Relaxed structures: P63/mcm Ta5N6(0001) on P-3m1 SrMg2As2(0001)

3 cells of Ta5N6(0001) on 4 of SrMg2As2(0001), with [01-10] along [11-20]; the film is strained by −1.8% and −1.8% in the plane and +1.4% along its normal. The learned potential PET-MAD placed the film on the substrate, for up to three pairs of terminations. DFT then relaxed up to 6 Å on each side of the interface, with the rest of the substrate held and the rest of the film rigid, and the same atoms of each slab alone.

The interface (24 As, 24 Mg, 54 N, 12 Sr and 45 Ta atoms), relaxed in r2SCAN+rVV10:
159
Lattice="8.804 0 0 -4.402 7.6245 0 0 0 50.4" pbc="T T F"
Mg 2.197 1.274 6.944
Mg 6.599 1.274 6.944
Mg -0.004 5.087 6.944
Mg 4.398 5.087 6.944
As -0.003 2.544 7.53
As 4.399 2.544 7.53
As -2.204 6.356 7.53
As 2.198 6.356 7.53
Sr 0.001 0.004 9.541
Sr 4.403 0.004 9.541
Sr -2.2 3.816 9.541
Sr 2.202 3.816 9.541
As 2.201 1.271 11.46
As 6.603 1.271 11.46
As 0 5.083 11.46
As 4.402 5.083 11.46
Mg 0 2.542 12.267
Mg 4.402 2.542 12.267
Mg -2.201 6.354 12.267
Mg 2.201 6.354 12.267
Mg 2.201 1.271 14.165
Mg 6.603 1.271 14.165
Mg 0 5.083 14.165
Mg 4.402 5.083 14.165
As 0 2.542 14.972
As 4.402 2.542 14.972
As -2.201 6.354 14.972
As 2.201 6.354 14.972
Sr 0 0 16.91
Sr 4.402 0 16.91
Sr -2.201 3.812 16.91
Sr 2.201 3.812 16.91
As 2.201 1.271 18.849
As 6.603 1.271 18.849
As 0 5.083 18.849
As 4.402 5.083 18.849
Mg 0 2.542 19.655
Mg 4.402 2.542 19.655
Mg -2.201 6.354 19.655
Mg 2.201 6.354 19.655
Mg 2.201 1.271 21.554
Mg 6.603 1.271 21.554
Mg 0 5.083 21.554
Mg 4.402 5.083 21.554
As 0.011 2.526 22.365
As 4.403 2.542 22.361
As -2.219 6.351 22.365
As 2.208 6.37 22.364
Sr -2.095 3.813 24.271
Sr 2.154 3.897 24.265
Sr -0.048 7.539 24.268
Sr -4.399 7.622 24.381
As 6.418 1.237 26.034
As 2.259 1.441 26.026
As 4.52 4.932 26.025
As 0.024 5.091 26.467
Mg 4.401 2.542 27.476
Mg -1.365 2.729 27.831
Mg 2.709 5.057 27.821
Mg -1.343 7.427 27.808
Ta 5.97 0.021 28.207
Ta 1.431 2.438 28.197
Ta 5.795 5.177 28.195
N 4.424 0.837 29.12
N 2.915 3.373 29.124
N 5.868 3.419 29.114
N 1.503 0.823 29.259
N 7.341 0.892 29.264
N -0.01 3.332 29.272
N 1.535 5.947 29.268
N 4.365 5.915 29.259
N -1.512 5.974 29.271
Ta -0.011 1.658 30.627
Ta 2.979 1.694 30.591
Ta 5.852 1.732 30.593
Ta -1.425 4.249 30.571
Ta 4.386 4.2 30.59
Ta 1.444 4.262 30.576
Ta -0.008 6.74 30.574
Ta -2.958 6.81 30.629
Ta 2.98 6.788 30.628
N 4.413 0.819 31.914
N 2.911 3.394 31.924
N 5.898 3.411 31.918
N 4.413 5.893 31.948
N 1.501 0.878 31.952
N 7.304 0.855 31.957
N 0.006 3.363 31.953
N -1.48 5.933 31.952
N 1.492 5.948 31.953
Ta 2.952 0.005 33.236
Ta 5.85 0.011 33.222
Ta 1.477 2.554 33.226
Ta 7.322 2.554 33.239
Ta -2.933 5.079 33.221
Ta 2.937 5.072 33.238
N -0.002 1.719 34.503
N 2.914 1.685 34.502
N 5.888 1.683 34.504
N -1.488 4.227 34.502
N 1.486 4.224 34.504
N 4.4 4.261 34.503
N -2.916 6.766 34.504
N -0.002 6.802 34.503
N 2.914 6.768 34.502
Ta 1.434 0.832 35.85
Ta 5.836 3.373 35.85
Ta 1.434 5.915 35.85
Ta 7.368 0.828 35.851
Ta 4.402 0.887 35.852
Ta -0.001 3.428 35.852
Ta 2.966 3.37 35.851
Ta -1.436 5.911 35.851
Ta 4.402 5.97 35.852
N 0 1.719 37.201
N 2.913 1.682 37.2
N 5.89 1.685 37.199
N -1.489 4.223 37.2
N 1.488 4.227 37.199
N 4.402 4.261 37.201
N -2.914 6.768 37.199
N 0 6.802 37.201
N 2.913 6.765 37.2
Ta 5.87 0 38.504
Ta 1.468 2.542 38.504
Ta 7.337 2.537 38.51
Ta -2.934 5.083 38.504
Ta 2.935 5.079 38.51
Ta -1.467 7.62 38.51
N 4.411 0.835 39.791
N 7.321 0.846 39.791
N 1.475 0.863 39.791
N 0.009 3.377 39.791
N 2.919 3.387 39.791
N 5.877 3.404 39.791
N -1.483 5.929 39.791
N 1.475 5.946 39.791
N 4.411 5.918 39.791
Ta -0.032 1.661 41.124
Ta 2.981 1.685 41.125
Ta 5.855 1.739 41.124
Ta -1.421 4.227 41.125
Ta 4.37 4.202 41.124
Ta 1.453 4.28 41.124
Ta -0.032 6.744 41.124
Ta -2.949 6.822 41.124
Ta 2.981 6.768 41.125
N 4.44 0.815 42.494
N 7.289 0.834 42.494
N 1.477 0.895 42.486
N 0.038 3.357 42.494
N 2.887 3.375 42.494
N 5.879 3.437 42.486
N -1.515 5.917 42.494
N 4.44 5.898 42.494
N 1.477 5.978 42.486
Ta 1.469 2.539 43.429
Ta -2.933 5.08 43.429
Ta 1.469 7.622 43.429

The strained slab of P63/mcm Ta5N6(0001) alone (54 N and 45 Ta atoms), relaxed in r2SCAN+rVV10:
99
Lattice="8.804 0 0 -4.402 7.6245 0 0 0 28.8" pbc="T T F"
Ta 1.48 2.536 6.87
Ta -2.922 5.077 6.87
Ta 1.48 7.619 6.87
N 4.437 0.813 7.806
N 7.314 0.835 7.806
N 1.492 0.877 7.808
N 0.036 3.354 7.806
N 2.912 3.377 7.806
N 5.894 3.418 7.808
N -1.49 5.918 7.806
N 4.438 5.896 7.806
N 1.492 5.96 7.808
Ta -0.023 1.648 9.163
Ta 3.003 1.679 9.161
Ta 5.867 1.743 9.165
Ta -1.399 4.22 9.161
Ta 4.379 4.19 9.163
Ta 1.465 4.284 9.165
Ta -0.023 6.731 9.163
Ta -2.937 6.826 9.165
Ta 3.003 6.761 9.161
N 4.428 0.816 10.516
N 7.33 0.835 10.506
N 1.499 0.866 10.514
N 0.026 3.358 10.516
N 2.928 3.377 10.506
N 5.901 3.407 10.514
N -1.474 5.918 10.506
N 1.499 5.949 10.514
N 4.428 5.899 10.516
Ta 5.892 0.002 11.761
Ta 1.49 2.543 11.761
Ta 7.342 2.524 11.786
Ta -2.912 5.085 11.761
Ta 2.94 5.066 11.786
Ta -1.462 7.607 11.786
N 2.924 1.681 13.05
N -1.478 4.223 13.05
N 2.924 6.764 13.05
N 0.008 1.715 13.052
N 5.898 1.679 13.053
N 1.496 4.22 13.053
N 4.41 4.257 13.052
N -2.906 6.762 13.053
N 0.008 6.798 13.052
Ta 1.444 0.828 14.398
Ta 7.378 0.824 14.4
Ta 4.412 0.882 14.4
Ta 0.01 3.424 14.4
Ta 2.976 3.366 14.4
Ta 5.846 3.369 14.398
Ta -1.426 5.907 14.4
Ta 1.444 5.911 14.398
Ta 4.412 5.965 14.4
N 0.01 1.715 15.749
N 2.923 1.678 15.748
N 5.9 1.681 15.747
N -1.479 4.219 15.748
N 1.498 4.223 15.747
N 4.412 4.256 15.749
N -2.904 6.764 15.747
N 0.01 6.798 15.749
N 2.923 6.761 15.748
Ta -1.457 2.533 17.058
Ta 1.478 2.538 17.052
Ta -2.924 5.079 17.052
Ta 2.945 5.075 17.058
Ta -1.457 7.616 17.058
Ta 1.478 7.621 17.052
N 4.421 0.831 18.339
N 7.332 0.842 18.339
N 1.486 0.859 18.34
N 0.019 3.372 18.339
N 2.929 3.383 18.339
N 5.887 3.4 18.34
N -1.472 5.925 18.339
N 1.485 5.942 18.34
N 4.421 5.914 18.339
Ta -0.022 1.656 19.672
Ta 2.991 1.681 19.674
Ta 5.865 1.735 19.672
Ta -1.411 4.223 19.674
Ta 4.38 4.198 19.672
Ta 1.463 4.276 19.672
Ta -0.022 6.739 19.672
Ta -2.939 6.817 19.672
Ta 2.991 6.764 19.674
N 4.45 0.811 21.042
N 7.299 0.829 21.042
N 1.488 0.891 21.035
N 0.048 3.353 21.042
N 2.897 3.371 21.042
N 5.89 3.433 21.035
N -1.505 5.912 21.042
N 4.45 5.894 21.042
N 1.488 5.974 21.035
Ta 1.479 2.535 21.977
Ta -2.923 5.076 21.977
Ta 1.479 7.617 21.977
